Relaxed structures: Pa-3 PtP2(100) on Pm-3m BaSnO3(100)

1 cell of PtP2(100) on 2 of BaSnO3(100), with [001] along [011]; the film is strained by +2.1% and +2.1% in the plane and −0.6% along its normal. The learned potential PET-MAD placed the film on the substrate, for up to three pairs of terminations. DFT then relaxed up to 6 Å on each side of the interface, with the rest of the substrate held and the rest of the film rigid, and the same atoms of each slab alone.

The interface (10 Ba, 30 O, 32 P, 16 Pt and 10 Sn atoms), relaxed in r2SCAN+rVV10:
98
Lattice="4.1233 4.1233 0 -4.1233 4.1233 0 0 0 56" pbc="T T F"
O 2.059 2.06 7.286
O 2.059 6.183 7.286
Ba -4.122 4.122 7.41
Ba 0.001 4.122 7.41
O 0 2.06 9.347
O -2.061 4.122 9.347
O 2.062 4.122 9.347
Sn -2.063 6.183 9.325
O 0 6.183 9.347
Sn 2.061 6.183 9.325
O -2.063 2.062 11.396
O 2.061 2.062 11.396
Ba -0.003 4.12 11.425
Ba 4.121 4.12 11.425
Sn -2.062 2.062 13.459
O 0 2.062 13.459
Sn 2.062 2.062 13.459
O -2.062 4.123 13.459
O 2.062 4.123 13.459
O 0 6.185 13.459
Ba 0 0 15.521
O -2.062 2.062 15.521
O 2.062 2.062 15.521
Ba 0 4.123 15.521
Sn -2.062 2.062 17.583
O 0 2.062 17.583
Sn 2.062 2.062 17.583
O -2.062 4.123 17.583
O 2.062 4.123 17.583
O 0 6.185 17.583
Ba 0 0 19.644
O -2.062 2.062 19.644
O 2.062 2.062 19.644
Ba 0 4.123 19.644
O -2.036 4.13 21.607
O 0.006 6.211 21.607
Sn -2.066 2.084 21.715
O 0.008 2.07 21.749
O 2.069 4.131 21.749
Sn -2.04 6.181 21.715
Ba -4.074 4.148 23.646
Ba 0.024 4.174 23.646
O -1.875 5.957 23.821
O 1.833 6.373 23.821
O -0.023 2.215 25.259
O 2.213 4.101 25.259
Sn -1.877 1.876 25.854
Sn 1.875 2.248 25.854
O -3.212 3.861 26.239
O -0.263 5.036 26.239
P -3.178 3.995 27.823
P -0.13 5.07 27.823
Pt -2.171 6.048 28.448
Pt 1.923 6.078 28.449
P -0.112 3.098 28.929
P 3.096 4.013 28.929
P -2.165 5.177 30.654
P 1.052 6.084 30.654
Pt -0.105 4.034 31.218
Pt -0.092 8.144 31.217
P -1.236 1.962 31.841
P 1.959 2.89 31.841
P -3.313 4.027 33.448
P -0.101 4.935 33.449
Pt 1.963 1.964 34.065
Pt 1.962 6.087 34.065
P -0.098 3.116 34.679
P 3.115 4.025 34.68
P -2.158 5.177 36.286
P 1.053 6.088 36.286
Pt -0.099 4.025 36.902
Pt 4.025 4.026 36.903
P -1.252 1.964 37.519
P 1.96 2.873 37.518
P -3.313 4.027 39.126
P -0.101 4.935 39.127
Pt 1.963 1.964 39.742
Pt 1.962 6.087 39.743
P -0.098 3.116 40.357
P 3.115 4.025 40.358
P -2.158 5.177 41.964
P 1.053 6.088 41.964
Pt -0.099 4.025 42.58
Pt 4.025 4.026 42.581
P -1.252 1.964 43.197
P 1.96 2.873 43.196
P -3.299 4.029 44.809
P -0.102 4.958 44.805
Pt 1.961 1.961 45.401
Pt 1.955 6.094 45.399
P -0.102 3.108 45.982
P 3.095 4.029 45.983
P -2.136 5.183 47.746
P 1.05 6.114 47.746
Pt -0.053 3.999 48.126
Pt 3.995 4.077 48.123
P -1.099 1.997 48.748
P 1.993 3.029 48.756

The strained slab of Pa-3 PtP2(100) alone (32 P and 16 Pt atoms), relaxed in r2SCAN+rVV10:
48
Lattice="4.1233 4.1233 0 -4.1233 4.1233 0 0 0 34.56" pbc="T T F"
P -3.075 4.16 6.826
P 0.032 5.174 6.825
Pt -2.031 6.151 7.501
Pt 2.022 6.219 7.501
P 0.006 3.223 7.882
P 3.22 4.134 7.881
P -2.141 5.191 9.582
P 1.063 6.108 9.583
Pt -0.068 4.043 10.181
Pt 4.042 4.06 10.179
P -1.219 1.986 10.788
P 1.983 2.91 10.788
P -3.299 4.043 12.407
P -0.087 4.951 12.408
Pt 1.978 1.98 13.023
Pt 1.977 6.104 13.024
P -0.083 3.133 13.638
P 3.13 4.042 13.639
P -2.143 5.194 15.245
P 1.068 6.105 15.245
Pt -0.085 4.042 15.861
Pt 4.04 4.043 15.861
P -1.237 1.981 16.478
P 1.975 2.89 16.477
P -3.299 4.043 18.085
P -0.087 4.951 18.085
Pt 1.978 1.98 18.701
Pt 1.977 6.104 18.701
P -0.083 3.133 19.316
P 3.13 4.042 19.317
P -2.143 5.194 20.922
P 1.068 6.105 20.923
Pt -0.085 4.042 21.539
Pt 4.04 4.043 21.54
P -1.237 1.981 22.156
P 1.975 2.89 22.155
P -3.285 4.046 23.767
P -0.088 4.975 23.764
Pt 1.975 1.978 24.36
Pt 1.97 6.111 24.358
P -0.088 3.125 24.941
P 3.11 4.045 24.942
P -2.122 5.199 26.704
P 1.065 6.131 26.705
Pt -0.038 4.016 27.084
Pt 4.01 4.094 27.081
P -1.084 2.014 27.706
P 2.008 3.046 27.715

The interface (10 Ba, 30 O, 32 P, 16 Pt and 10 Sn atoms), relaxed in r2SCAN+rVV10:
98
Lattice="4.1233 4.1233 0 -4.1233 4.1233 0 0 0 56" pbc="T T F"
O -0.001 2.059 6.992
Sn 2.06 2.06 7.01
O -2.059 4.122 6.992
O 2.064 4.122 6.992
O -0.001 6.182 6.992
Sn 2.06 6.184 7.01
Ba -0.002 4.12 8.983
O -2.062 6.184 9.037
O 2.062 6.184 9.037
Ba -0.002 8.243 8.983
O 0.001 2.061 11.092
O -2.059 4.122 11.093
O 2.064 4.122 11.093
Sn -2.061 6.183 11.098
O 0.001 6.184 11.092
Sn 2.062 6.183 11.098
Ba 0 0 13.153
O -2.062 2.062 13.153
O 2.062 2.062 13.153
Ba 0 4.123 13.153
Sn -2.062 2.062 15.215
O 0 2.062 15.215
Sn 2.062 2.062 15.215
O -2.062 4.123 15.215
O 2.062 4.123 15.215
O 0 6.185 15.215
Ba 0 0 17.276
O -2.062 2.062 17.276
O 2.062 2.062 17.276
Ba 0 4.123 17.276
Sn -2.062 2.062 19.338
O 0 2.062 19.338
Sn 2.062 2.062 19.338
O -2.062 4.123 19.338
O 2.062 4.123 19.338
O 0 6.185 19.338
O 2.033 2.08 21.374
Ba 0 4.124 21.382
Ba 0.003 8.242 21.366
O -2.038 2.042 21.471
Sn -2.057 6.181 23.363
O -2.022 4.166 23.535
O -0.042 6.184 23.508
O 0.055 2.049 23.619
Sn -2.051 2.053 23.557
O 2.068 4.067 23.616
Ba -4.041 4.066 25.519
O 1.956 6.239 25.525
Ba 0.027 4.136 25.67
O -2.093 5.937 26.511
P 1.971 2.026 28.11
P 2.995 5.113 28.275
Pt -0.095 3.018 28.791
Pt -0.154 7.183 28.829
P -2.177 4.156 29.194
P 0.987 5.106 29.208
P -0.232 2.043 30.969
P 2.95 2.994 30.972
Pt -2.295 5.054 31.531
Pt 1.809 5.048 31.561
P -0.24 3.898 32.143
P 0.672 7.109 32.151
P 1.8 1.825 33.766
P 2.711 5.04 33.765
Pt -0.259 2.978 34.381
Pt -0.26 7.101 34.382
P -2.32 4.13 34.996
P 0.894 5.039 34.997
P -0.257 2.067 36.603
P 2.955 2.978 36.603
Pt -2.321 5.039 37.219
Pt 1.803 5.04 37.22
P -0.262 3.887 37.835
P 0.649 7.101 37.836
P 1.8 1.825 39.444
P 2.711 5.04 39.443
Pt -0.259 2.978 40.059
Pt -0.26 7.101 40.06
P -2.32 4.13 40.674
P 0.894 5.039 40.675
P -0.257 2.067 42.281
P 2.955 2.978 42.281
Pt -2.321 5.039 42.897
Pt 1.803 5.04 42.898
P -0.262 3.887 43.513
P 0.649 7.101 43.514
P 1.799 1.848 45.122
P 2.725 5.043 45.126
Pt -0.261 2.975 45.718
Pt -0.267 7.108 45.716
P -2.324 4.122 46.299
P 0.873 5.043 46.3
P -0.235 2.073 48.063
P 2.951 3.005 48.063
Pt -2.275 5.013 48.443
Pt 1.773 5.091 48.44
P -0.229 4.043 49.073
P 0.802 7.135 49.065
